Relaxed structures: Rb4HfS4

Hydrostatic pressure was applied to Rb4HfS4. The atoms and the lattice relaxed at each pressure.

Rb4HfS4 (I-42m), unstable to distortion according to a learned potential, relaxed in PBEsol (Quantum ESPRESSO):
{"group": "I-42m", "cell": {"a": 7.749, "c": 13.175}, "sites": [["Hf", "2a", 0, 0, 0], ["Rb", "4c", 0, 0.5, 0], ["Rb", "4e", 0, 0, 0.2986], ["S", "8i", 0.1777, 0.1777, 0.8945]]}

Rb4HfS4 (I-42m), unstable to distortion according to a learned potential, relaxed in r2SCAN (VASP):
{"group": "I-42m", "cell": {"a": 7.843, "c": 13.152}, "sites": [["Hf", "2a", 0, 0, 0], ["Rb", "4c", 0, 0.5, 0], ["Rb", "4e", 0, 0, 0.3029], ["S", "8i", 0.1764, 0.1764, 0.8943]]}

Rb4HfS4 (I-42m), unstable to distortion according to a learned potential, relaxed in LDA (SIESTA) (doubtful: it relaxed to a cell whose proportions differ from the given one's by over 8%):
{"group": "I-42m", "cell": {"a": 7.601, "c": 12.009}, "sites": [["Hf", "2a", 0, 0, 0], ["Rb", "4c", 0, 0.5, 0], ["Rb", "4e", 0, 0, 0.3195], ["S", "8i", 0.1811, 0.1811, 0.886]]}

Rb4HfS4 (I-42m), at 1 GPa, relaxed in HSE06 (VASP):
{"group": "I-42m", "cell": {"a": 7.712, "c": 12.216}, "sites": [["Hf", "2a", 0, 0, 0], ["Rb", "4c", 0, 0.5, 0], ["Rb", "4e", 0, 0, 0.319], ["S", "8i", 0.1792, 0.1792, 0.8875]]}

Rb4HfS4 (I-42m), at 1 GPa, relaxed in PBEsol (Quantum ESPRESSO):
{"group": "I-42m", "cell": {"a": 7.628, "c": 11.933}, "sites": [["Hf", "2a", 0, 0, 0], ["Rb", "4c", 0, 0.5, 0], ["Rb", "4e", 0, 0, 0.3222], ["S", "8i", 0.1811, 0.1811, 0.8851]]}

Rb4HfS4 (I-42m), at 1 GPa, relaxed in r2SCAN (VASP):
{"group": "I-42m", "cell": {"a": 7.729, "c": 11.834}, "sites": [["Hf", "2a", 0, 0, 0], ["Rb", "4c", 0, 0.5, 0], ["Rb", "4e", 0, 0, 0.3278], ["S", "8i", 0.1797, 0.1797, 0.8843]]}

Rb4HfS4 (I-42m), at 1 GPa, relaxed in LDA (SIESTA):
{"group": "I-42m", "cell": {"a": 7.539, "c": 11.113}, "sites": [["Hf", "2a", 0, 0, 0], ["Rb", "4c", 0, 0.5, 0], ["Rb", "4e", 0, 0, 0.3378], ["S", "8i", 0.183, 0.183, 0.8781]]}

Rb4HfS4 (I-42m), at 2 GPa, relaxed in HSE06 (VASP):
{"group": "I-42m", "cell": {"a": 7.636, "c": 11.389}, "sites": [["Hf", "2a", 0, 0, 0], ["Rb", "4c", 0, 0.5, 0], ["Rb", "4e", 0, 0, 0.3348], ["S", "8i", 0.1813, 0.1813, 0.8804]]}

Rb4HfS4 (I-42m), at 2 GPa, relaxed in PBEsol (Quantum ESPRESSO):
{"group": "I-42m", "cell": {"a": 7.555, "c": 11.139}, "sites": [["Hf", "2a", 0, 0, 0], ["Rb", "4c", 0, 0.5, 0], ["Rb", "4e", 0, 0, 0.3376], ["S", "8i", 0.1831, 0.1831, 0.8779]]}

Rb4HfS4 (I-42m), at 2 GPa, relaxed in r2SCAN (VASP):
{"group": "I-42m", "cell": {"a": 7.647, "c": 11.152}, "sites": [["Hf", "2a", 0, 0, 0], ["Rb", "4c", 0, 0.5, 0], ["Rb", "4e", 0, 0, 0.3406], ["S", "8i", 0.1817, 0.1817, 0.8779]]}

Rb4HfS4 (I-42m), at 2 GPa, relaxed in LDA (SIESTA):
{"group": "I-42m", "cell": {"a": 7.464, "c": 10.759}, "sites": [["Hf", "2a", 0, 0, 0], ["Rb", "4c", 0, 0.5, 0], ["Rb", "4e", 0, 0, 0.3442], ["S", "8i", 0.1844, 0.1844, 0.874]]}

Rb4HfS4 (I-42m), at 4 GPa, relaxed in HSE06 (VASP):
{"group": "I-42m", "cell": {"a": 7.489, "c": 10.71}, "sites": [["Hf", "2a", 0, 0, 0], ["Rb", "4c", 0, 0.5, 0], ["Rb", "4e", 0, 0, 0.3463], ["S", "8i", 0.1842, 0.1842, 0.8731]]}

Rb4HfS4 (I-42m), at 4 GPa, relaxed in PBEsol (Quantum ESPRESSO):
{"group": "I-42m", "cell": {"a": 7.408, "c": 10.538}, "sites": [["Hf", "2a", 0, 0, 0], ["Rb", "4c", 0, 0.5, 0], ["Rb", "4e", 0, 0, 0.3475], ["S", "8i", 0.186, 0.186, 0.8709]]}

Rb4HfS4 (I-42m), at 4 GPa, relaxed in r2SCAN (VASP):
{"group": "I-42m", "cell": {"a": 7.493, "c": 10.626}, "sites": [["Hf", "2a", 0, 0, 0], ["Rb", "4c", 0, 0.5, 0], ["Rb", "4e", 0, 0, 0.3484], ["S", "8i", 0.1845, 0.1845, 0.8718]]}

Rb4HfS4 (I-42m), at 4 GPa, relaxed in LDA (SIESTA):
{"group": "I-42m", "cell": {"a": 7.328, "c": 10.374}, "sites": [["Hf", "2a", 0, 0, 0], ["Rb", "4c", 0, 0.5, 0], ["Rb", "4e", 0, 0, 0.3499], ["S", "8i", 0.1868, 0.1868, 0.8689]]}
